Relaxed structures from a DFT study of these cases:
- a Si dangling bond (backed by two Si and one O) with added OH near the interface of Al2O3 on Si(001)
- a Si dangling bond (backed by two Si and one O) near the interface of Al2O3 on Si(001)

They can include metastable forms and reference structures, such as a clean host or a free molecule. Learned potentials proposed many of the starting structures, and made any amorphous part.

A periodic cell (Al54H4O94Si104), relaxed in r2SCAN:
256
Lattice="10.8885 0 0 0 10.8885 0 0.0498 0.3116 31.9149" pbc="T T T"
O 1.493 4.195 0.036
O 4.011 7.086 0.104
Si 8.312 2.574 0.529
Si 0.261 5.248 0.508
Si 5.096 5.919 0.507
Si 5.992 10.389 0.502
Si 10.638 0.429 0.637
Si 2.563 3.057 0.567
Si 7.719 8.721 0.619
Si 3.02 8.24 0.729
Si 6.861 1.299 1.842
Si 9.557 4.136 1.844
Si 1.38 6.914 1.796
Si 6.792 6.944 1.833
Si 9.48 9.659 1.849
Si 1.401 1.498 1.908
Si 4.114 4.24 1.867
Si 4.307 9.643 2.012
Si 5.509 2.8 3.131
Si 8.203 5.56 3.141
Si 0.024 8.277 3.147
Si 2.821 0.126 3.21
Si 2.713 5.566 3.241
Si 8.207 0.092 3.333
Si 10.89 2.824 3.287
Si 5.54 8.231 3.374
Si 6.853 4.182 4.52
Si 9.548 6.931 4.544
Si 1.406 9.636 4.528
Si 4.137 1.509 4.577
Si 1.377 4.208 4.614
Si 4.099 6.886 4.628
Si 9.568 1.462 4.656
Si 6.876 9.611 4.7
Si 0.068 0.09 5.947
Si 5.49 5.522 5.931
Si 0.018 5.583 5.945
Si 2.743 8.282 5.939
Si 5.477 0.131 5.969
Si 2.76 2.845 5.951
Si 8.191 2.854 5.953
Si 8.241 8.254 6.005
Si 1.406 1.467 7.316
Si 6.842 1.491 7.333
Si 4.126 4.196 7.309
Si 9.554 4.214 7.315
Si 1.391 6.935 7.32
Si 6.839 6.89 7.32
Si 4.103 9.641 7.311
Si 9.603 9.64 7.33
Si 2.751 0.104 8.687
Si 8.228 0.12 8.674
Si 0.027 2.834 8.668
Si 5.473 2.855 8.682
Si 2.772 5.566 8.664
Si 8.204 5.559 8.696
Si 0.053 8.297 8.697
Si 5.476 8.277 8.667
Si 4.115 1.48 10.018
Si 1.396 4.206 10.013
Si 9.561 6.955 10.036
Si 6.858 9.642 10.022
Si 9.563 1.483 10.072
Si 6.842 4.203 10.055
Si 4.127 6.916 10.053
Si 1.39 9.649 10.081
Si 5.515 0.153 11.354
Si 2.739 2.824 11.368
Si 8.171 2.834 11.43
Si 0.039 5.59 11.358
Si 5.529 5.589 11.429
Si 2.756 8.271 11.412
Si 8.204 8.298 11.424
Si 0.022 0.117 11.461
Si 4.152 4.156 12.681
Si 9.532 4.271 12.7
Si 4.175 9.667 12.667
Si 1.395 1.501 12.797
Si 6.821 1.462 12.829
Si 1.373 6.912 12.774
Si 6.895 6.948 12.844
Si 9.51 9.662 12.842
Si 2.814 5.499 14.002
Si 10.835 2.923 14.051
Si 5.521 8.405 14.099
Si 2.845 10.976 14.054
Si 5.439 2.844 14.159
Si 8.265 5.556 14.22
Si 10.868 8.259 14.159
Si 8.141 11.018 14.274
Si 4.139 6.956 15.256
Si 1.429 4.178 15.362
Si 1.423 9.663 15.363
Si 9.487 1.645 15.52
Si 6.816 4.183 15.528
Si 4.085 1.461 15.556
Si 9.584 6.931 15.682
Si 6.751 9.672 15.721
Si 0.446 0.592 16.418
Si 2.145 2.274 16.574
Si 5.677 5.891 16.643
Si 2.662 8.128 16.61
Si 0.506 5.797 16.755
Si 7.942 2.724 17.042
Si 7.96 8.092 17.031
Si 5.574 0.428 17.1
O 1.562 7.008 17.158
O 6.84 6.892 17.291
O 6.951 1.38 17.512
H 0.129 0.304 17.845
H 4.884 5.341 17.759
O 3.587 8.716 17.784
O 2.186 2.357 18.236
O 0.413 5.036 18.203
O 8.511 8.751 18.395
O 8.272 3.358 18.468
O 5.165 0.389 18.734
Al 1.605 0.861 19.291
Al 1.05 3.636 19.25
O 1.508 10.036 19.272
Al 7.01 0.901 19.413
Al 3.729 8.281 19.448
O 8.772 0.628 19.605
O 2.491 4.682 19.589
O 5.434 7.638 19.585
O 0.333 2.059 19.685
O 5.404 4.721 19.826
Al 1.156 6.06 19.751
O 7.915 5.631 19.858
Al 8.641 9.649 19.928
Al 6.251 6.175 20.026
O 2.247 7.485 19.999
Al 7.626 3.793 20.145
O 10.688 7.223 20.091
O 6.571 2.315 20.314
O 6.898 10.174 20.3
Al 4.421 0.219 20.425
Al 0.857 8.797 20.352
O 2.874 1.059 20.526
Al 9.822 1.614 20.637
Al 3.893 4.445 20.578
O 0.269 4.691 20.574
Al 9.117 6.649 20.703
O 4.277 9.409 20.703
O 10.173 9.656 20.795
Al 6.022 8.724 20.971
O 8.081 8.129 21.086
O 9.062 3.148 21.164
O 4.123 3.049 21.624
O 6.098 6.651 21.777
O 5.227 0.747 21.921
O 6.92 4.082 22.049
O 3.401 5.512 22.01
O 10.608 0.954 22.057
Al 2.801 1.927 22.071
Al 5.84 2.522 22.065
Al 10.438 4.455 22.149
O 1.379 9.237 22.105
O 9.081 5.709 22.233
O 1.519 3.142 22.392
Al 10.644 10.057 22.515
Al 4.644 6.493 22.748
O 6.224 9.162 22.737
O 7.356 1.697 22.913
Al 8.201 8.473 22.89
Al 6.667 10.956 22.919
Al 8.318 3.144 22.974
Al 2.17 4.668 22.996
O 0.719 5.634 23.047
Al 7.212 5.601 23.097
O 9.994 8.33 23.165
O 3.978 7.995 23.255
O 8.355 10.245 23.262
O 2.171 0.922 23.355
Al 2.423 8.799 23.409
Al 0.426 1.832 23.532
O 10.063 3.193 23.453
Al 10.901 7.021 23.934
O 5.267 2.759 23.962
O 5.478 5.595 23.981
O 7.654 7.173 23.96
O 7.934 4.373 24.307
Al 4.974 9.205 24.273
O 10.77 10.834 24.257
O 2.969 4.175 24.469
O 5.719 10.854 24.496
O 1.458 7.87 24.569
Al 4.742 4.235 24.716
O 3.192 9.783 24.727
Al 9.15 10.502 24.848
Al 2.138 0.464 25.116
Al 5.062 1.45 25.088
O 1.037 2.082 25.328
O 10.251 6.171 25.333
Al 8.856 5.094 25.582
O 5.709 8.319 25.633
O 3.439 1.605 25.709
Al 7.405 7.72 25.651
O 8.591 9.059 25.708
Al 2.34 3.153 25.902
O 8.527 0.622 26.175
Al 1.994 8.471 26.198
O 4.5 4.374 26.49
O 7.735 6.142 26.455
O 1.468 10.25 26.494
O 5.858 2.032 26.558
O 1.848 4.885 26.657
O 3.462 7.469 26.739
O 9.866 4.249 26.782
Al 0.263 5.769 26.89
Al 3.421 5.74 27.072
O 0.775 7.534 27.145
Al 7.336 1.392 27.173
Al 5.183 8.158 27.403
Al 8.256 9.8 27.366
Al 4.73 2.871 27.704
O 7.236 8.346 27.657
O 2.814 2.919 27.831
Al 0.485 10.931 27.82
Al 9.637 3.017 27.967
O 9.968 9.79 27.957
O 7.923 2.71 28.124
O 5.64 6.587 28.239
Al 7.601 6.657 28.177
O 7.073 10.923 28.242
O 10.549 1.549 28.339
O 4.684 9.458 28.383
Al 10.654 8.186 28.455
O 9.396 6.999 28.595
O 0.437 5.295 28.662
O 4.497 1.396 28.829
Al 1.86 4.28 28.755
O 3.298 5.355 28.85
O 5.607 3.824 28.955
O 1.876 11.124 29.021
Al 5.461 10.784 29.122
Al 2.802 1.739 29.279
O 7.927 5.298 29.303
Al 4.993 5.44 29.394
Al 7.304 3.684 29.517
Al 9.773 5.471 29.615
O 9.766 3.561 29.67
O 1.454 2.866 29.837
O 0.686 8.663 29.78
Al 10.755 2.126 30.144
Al 1.458 10.022 30.368
O 5.671 10.93 30.863
O 0.355 0.457 31.001
O 5.54 5.594 31.005
H 8.174 8.659 31.144
O 3.437 2.528 31.174
O 7.447 3.171 31.157
O 10.325 6.015 31.167
H 4.38 2.378 31.342
O 2.59 9.652 31.572
O 9.718 1.978 31.852

A periodic cell (Al54H4O94Si104), relaxed in HSE06:
256
Lattice="10.8885 0 0 0 10.8885 0 0.0498 0.3116 31.9149" pbc="T T T"
O 1.488 4.178 0.075
O 4.008 7.078 0.134
Si 8.324 2.572 0.541
Si 0.262 5.237 0.527
Si 5.097 5.917 0.521
Si 5.999 10.383 0.521
Si 2.566 3.054 0.604
Si 10.646 0.44 0.653
Si 7.725 8.724 0.656
Si 3.015 8.228 0.753
Si 1.38 6.904 1.821
Si 6.869 1.297 1.854
Si 1.402 1.5 1.942
Si 9.558 4.134 1.866
Si 4.121 4.243 1.893
Si 6.79 6.944 1.855
Si 9.488 9.668 1.873
Si 4.307 9.639 2.025
Si 5.518 2.798 3.146
Si 2.828 0.124 3.231
Si 8.205 5.561 3.16
Si 0.029 8.278 3.166
Si 10.892 2.827 3.311
Si 2.719 5.566 3.264
Si 8.212 0.097 3.35
Si 5.542 8.233 3.39
Si 6.859 4.181 4.536
Si 1.414 9.634 4.545
Si 4.146 1.509 4.591
Si 1.383 4.208 4.634
Si 4.104 6.888 4.646
Si 9.552 6.932 4.559
Si 9.572 1.465 4.677
Si 6.881 9.613 4.713
Si 5.498 5.523 5.943
Si 0.076 0.091 5.959
Si 5.486 0.132 5.982
Si 2.769 2.845 5.964
Si 8.197 2.857 5.97
Si 0.025 5.587 5.959
Si 2.75 8.284 5.956
Si 8.248 8.256 6.016
Si 1.415 1.468 7.327
Si 6.85 1.493 7.346
Si 4.135 4.197 7.319
Si 9.563 4.217 7.327
Si 1.399 6.936 7.333
Si 6.848 6.892 7.33
Si 4.112 9.644 7.323
Si 9.611 9.641 7.339
Si 2.761 0.107 8.696
Si 8.239 0.123 8.681
Si 0.038 2.837 8.675
Si 5.482 2.858 8.692
Si 2.783 5.568 8.672
Si 8.215 5.563 8.704
Si 0.063 8.3 8.706
Si 5.487 8.28 8.675
Si 4.125 1.482 10.026
Si 1.409 4.207 10.018
Si 9.572 6.957 10.043
Si 6.871 9.644 10.027
Si 9.575 1.485 10.078
Si 6.852 4.206 10.06
Si 4.139 6.919 10.058
Si 1.401 9.652 10.088
Si 5.53 0.156 11.355
Si 2.751 2.826 11.374
Si 8.183 2.838 11.431
Si 0.055 5.593 11.358
Si 5.542 5.594 11.432
Si 2.77 8.274 11.415
Si 8.218 8.301 11.427
Si 0.036 0.122 11.465
Si 4.165 4.16 12.682
Si 9.548 4.274 12.696
Si 4.191 9.67 12.667
Si 1.409 1.503 12.803
Si 6.835 1.467 12.828
Si 1.388 6.914 12.774
Si 6.909 6.95 12.845
Si 9.525 9.666 12.841
Si 10.847 2.927 14.049
Si 2.829 5.503 14.002
Si 5.537 8.408 14.098
Si 2.867 10.982 14.053
Si 5.456 2.852 14.157
Si 8.286 5.56 14.214
Si 10.885 8.262 14.154
Si 8.156 11.023 14.265
Si 4.161 6.954 15.257
Si 1.44 4.182 15.356
Si 1.448 9.662 15.351
Si 9.502 1.646 15.513
Si 6.841 4.187 15.521
Si 4.103 1.47 15.552
Si 9.602 6.937 15.675
Si 6.771 9.681 15.71
Si 0.471 0.595 16.394
Si 2.155 2.279 16.562
Si 5.709 5.895 16.639
Si 2.68 8.125 16.605
Si 0.52 5.8 16.752
Si 7.96 2.725 17.038
Si 7.982 8.104 17.02
Si 5.6 0.437 17.089
O 1.573 7.012 17.133
O 6.862 6.91 17.271
O 6.973 1.382 17.502
H 0.158 0.305 17.822
H 4.939 5.336 17.766
O 3.589 8.704 17.791
O 2.172 2.359 18.224
O 0.436 5.047 18.204
O 8.527 8.761 18.384
O 8.285 3.353 18.464
O 5.19 0.396 18.72
Al 1.61 0.863 19.291
Al 1.053 3.634 19.253
O 1.493 10.042 19.287
Al 7.025 0.901 19.408
Al 3.726 8.273 19.454
O 8.782 0.62 19.61
O 2.485 4.674 19.618
O 5.427 7.618 19.619
O 0.342 2.057 19.691
O 5.385 4.721 19.836
Al 1.151 6.053 19.762
O 7.91 5.618 19.868
Al 8.646 9.641 19.926
O 2.239 7.483 19.999
Al 7.645 3.78 20.145
Al 6.248 6.158 20.063
O 10.685 7.214 20.102
O 6.58 2.313 20.309
O 6.907 10.17 20.289
Al 4.439 0.228 20.408
Al 0.853 8.793 20.359
O 2.892 1.066 20.512
Al 9.832 1.604 20.64
Al 3.888 4.439 20.601
O 0.257 4.683 20.572
Al 9.115 6.638 20.71
O 4.284 9.421 20.681
O 10.167 9.641 20.808
Al 6.022 8.736 20.962
O 8.076 8.118 21.084
O 9.066 3.134 21.165
O 4.129 3.04 21.64
O 6.11 6.62 21.806
O 5.239 0.743 21.909
O 3.406 5.503 22.034
O 10.615 0.94 22.057
Al 2.807 1.914 22.07
Al 5.851 2.514 22.064
O 6.929 4.067 22.055
O 1.374 9.22 22.114
Al 10.441 4.447 22.152
O 9.085 5.699 22.237
O 1.53 3.13 22.398
Al 10.642 10.045 22.523
O 6.221 9.156 22.728
Al 4.653 6.482 22.768
O 7.359 1.688 22.914
Al 8.199 8.46 22.889
Al 6.666 10.948 22.917
Al 8.323 3.136 22.971
Al 2.173 4.653 23.009
O 0.723 5.62 23.05
Al 7.216 5.589 23.104
O 9.991 8.319 23.175
O 2.173 0.906 23.349
O 3.981 7.989 23.256
O 8.349 10.231 23.264
O 10.069 3.178 23.444
Al 2.422 8.785 23.414
Al 0.433 1.818 23.528
Al 10.903 7.008 23.936
O 5.277 2.749 23.973
O 5.482 5.582 24
O 7.654 7.165 23.963
O 7.95 4.366 24.307
Al 4.973 9.196 24.275
O 10.76 10.829 24.258
O 2.972 4.167 24.483
O 5.71 10.845 24.486
O 1.462 7.855 24.571
Al 4.745 4.219 24.723
O 3.187 9.766 24.732
Al 9.144 10.487 24.847
Al 2.138 0.454 25.114
Al 5.069 1.44 25.094
O 1.05 2.069 25.322
O 10.267 6.153 25.337
Al 8.867 5.087 25.584
O 5.711 8.316 25.638
O 3.444 1.589 25.703
Al 7.405 7.712 25.654
O 8.588 9.047 25.705
Al 2.356 3.132 25.903
O 8.511 0.597 26.18
Al 2.001 8.461 26.198
O 4.509 4.361 26.495
O 7.75 6.138 26.455
O 1.473 10.241 26.5
O 5.859 2.012 26.572
O 1.858 4.865 26.68
O 3.468 7.456 26.747
O 9.87 4.239 26.788
Al 0.271 5.758 26.896
Al 3.435 5.728 27.078
O 0.781 7.523 27.144
Al 7.338 1.378 27.188
Al 5.195 8.15 27.412
Al 8.255 9.795 27.358
Al 4.743 2.865 27.718
O 7.243 8.334 27.652
O 2.834 2.902 27.825
Al 0.491 10.911 27.834
O 9.966 9.781 27.943
Al 9.647 3.007 27.975
O 7.934 2.695 28.132
O 5.654 6.578 28.244
Al 7.615 6.648 28.176
O 10.559 1.538 28.346
O 7.079 10.91 28.255
Al 10.654 8.183 28.444
O 4.704 9.447 28.398
O 9.404 6.993 28.605
Al 1.872 4.275 28.731
O 0.445 5.288 28.663
O 4.505 1.392 28.854
O 3.316 5.339 28.85
O 5.626 3.818 28.964
O 1.88 11.122 29.033
Al 5.472 10.773 29.141
Al 2.806 1.735 29.275
O 7.944 5.29 29.302
Al 5.008 5.432 29.401
Al 7.325 3.677 29.525
Al 9.787 5.465 29.62
O 9.778 3.551 29.672
O 1.47 2.869 29.823
O 0.682 8.695 29.755
Al 10.776 2.124 30.144
Al 1.461 10.026 30.382
O 5.69 10.91 30.88
O 0.371 0.469 31.021
O 5.533 5.599 31.016
O 3.428 2.529 31.218
O 7.469 3.178 31.169
O 10.34 5.996 31.176
H 8.186 8.658 31.187
H 4.37 2.392 31.377
O 2.567 9.627 31.594
O 9.732 1.984 31.869
